Relaxed structures: Im-3m V(110) on P63/mmc MoSe2(0001)

8 cells of V(110) on 5 of MoSe2(0001), with [001] along [1-100]; the film is strained by −1.8% and −3.8% in the plane and +3.6% along its normal. The learned potential PET-MAD placed the film on the substrate, for up to three pairs of terminations. DFT then relaxed up to 6 Å on each side of the interface, with the rest of the substrate held and the rest of the film rigid, and the same atoms of each slab alone.

The interface (Mo20Se40V48), relaxed in r2SCAN+rVV10:
108
Lattice="0 5.733 0 -8.2749 -2.8665 0 0 0 50.4" pbc="T T F"
Se -6.615 -1.911 7.205
Se -8.27 0.955 7.205
Se -4.96 0.955 7.205
Se -1.65 0.955 7.205
Se -3.305 3.822 7.205
Mo -8.272 -0.956 8.86
Mo -4.962 -0.956 8.86
Mo -6.617 1.91 8.86
Mo -3.307 1.91 8.86
Mo -1.652 4.777 8.86
Se -6.617 -1.912 10.508
Se -8.273 0.954 10.508
Se -4.963 0.954 10.508
Se -1.653 0.954 10.508
Se -3.308 3.821 10.508
Se -4.965 -0.956 13.793
Se -6.62 1.911 13.793
Se -3.31 1.911 13.793
Se 0 1.911 13.793
Se -1.655 4.777 13.793
Mo -6.62 -1.911 15.453
Mo -4.965 0.956 15.453
Mo -1.655 0.956 15.453
Mo -3.31 3.822 15.453
Mo 0 3.822 15.453
Se -4.965 -0.956 17.112
Se -6.62 1.911 17.112
Se -3.31 1.911 17.112
Se 0 1.911 17.112
Se -1.655 4.777 17.112
Se -6.62 -1.911 20.356
Se -4.965 0.956 20.356
Se -1.655 0.956 20.356
Se -3.31 3.822 20.356
Se 0 3.822 20.356
Mo -4.965 -0.956 22.016
Mo -6.62 1.911 22.016
Mo -3.31 1.911 22.016
Mo 0 1.911 22.016
Mo -1.655 4.777 22.016
Se -6.62 -1.911 23.675
Se -4.965 0.956 23.675
Se -1.655 0.956 23.675
Se -3.31 3.822 23.675
Se 0 3.822 23.675
Se -4.977 -0.938 26.883
Se -6.612 1.927 26.89
Se -3.298 1.927 26.883
Se 0 1.917 26.89
Se -1.664 4.791 26.894
Mo -6.617 -1.904 28.546
Mo -8.272 0.978 28.508
Mo -4.944 0.975 28.519
Mo -1.657 0.962 28.547
Mo -3.335 3.84 28.519
Se 0 1.952 30.184
Se -4.975 -0.923 30.259
Se -3.302 1.942 30.251
Se -6.63 1.899 30.357
Se -1.644 4.759 30.357
V -2.044 0.615 32.397
V -6.201 3.483 32.404
V -6.161 0.568 32.531
V -8.244 1.983 32.5
V -2.066 3.44 32.542
V -8.264 -0.856 32.613
V -4.132 -0.835 32.578
V -4.096 2.039 32.574
V -6.184 2.029 34.642
V -2.05 4.895 34.646
V -8.252 -2.295 34.666
V -6.184 -0.844 34.678
V -8.254 0.595 34.695
V -4.111 0.599 34.695
V -2.047 2.022 34.682
V -4.121 3.467 34.698
V -8.252 -0.841 36.841
V -4.116 -0.836 36.846
V -2.049 0.597 36.838
V -8.253 2.029 36.836
V -4.116 2.03 36.843
V -6.182 3.462 36.837
V -6.191 0.595 36.854
V -2.04 3.459 36.856
V -8.253 -2.27 39.047
V -6.184 -0.837 39.047
V -8.253 0.596 39.047
V -4.115 0.596 39.047
V -6.184 2.029 39.047
V -2.047 2.029 39.047
V -4.115 3.463 39.047
V -2.047 4.896 39.047
V -8.252 -0.84 41.227
V -4.114 -0.84 41.227
V -6.183 0.593 41.227
V -2.046 0.593 41.227
V -8.252 2.026 41.227
V -4.114 2.026 41.227
V -6.183 3.459 41.227
V -2.046 3.459 41.227
V -8.251 -2.276 43.279
V -6.182 -0.843 43.279
V -8.251 0.591 43.279
V -4.114 0.59 43.279
V -6.182 2.024 43.279
V -2.045 2.024 43.279
V -4.114 3.457 43.279
V -2.045 4.89 43.279

The strained slab of Im-3m V(110) alone (V48), relaxed in r2SCAN+rVV10:
48
Lattice="0 5.733 0 -8.2749 -2.8665 0 0 0 24" pbc="T T F"
V -8.253 -0.836 6.644
V -4.114 -0.836 6.644
V -6.184 0.596 6.645
V -2.047 0.598 6.645
V -8.254 2.03 6.644
V -4.115 2.03 6.644
V -6.184 3.463 6.645
V -2.048 3.464 6.645
V -8.253 -2.269 8.723
V -6.184 -0.836 8.723
V -8.253 0.598 8.723
V -4.115 0.597 8.723
V -6.184 2.03 8.723
V -2.047 2.031 8.723
V -4.115 3.464 8.723
V -2.047 4.898 8.724
V -8.252 -0.835 10.881
V -4.115 -0.835 10.881
V -6.184 0.598 10.881
V -2.046 0.598 10.881
V -8.252 2.031 10.881
V -4.115 2.031 10.881
V -6.184 3.464 10.881
V -2.046 3.464 10.881
V -8.252 -2.269 13.084
V -6.184 -0.835 13.084
V -8.252 0.598 13.084
V -4.115 0.598 13.084
V -6.184 2.031 13.084
V -2.046 2.031 13.084
V -4.115 3.464 13.084
V -2.046 4.897 13.084
V -8.251 -0.839 15.264
V -4.114 -0.839 15.264
V -6.183 0.594 15.264
V -2.045 0.594 15.264
V -8.251 2.028 15.264
V -4.114 2.028 15.264
V -6.183 3.461 15.264
V -2.045 3.461 15.264
V -8.25 -2.274 17.315
V -6.182 -0.841 17.315
V -8.25 0.592 17.315
V -4.113 0.592 17.315
V -6.182 2.025 17.315
V -2.044 2.025 17.315
V -4.113 3.459 17.315
V -2.044 4.892 17.315
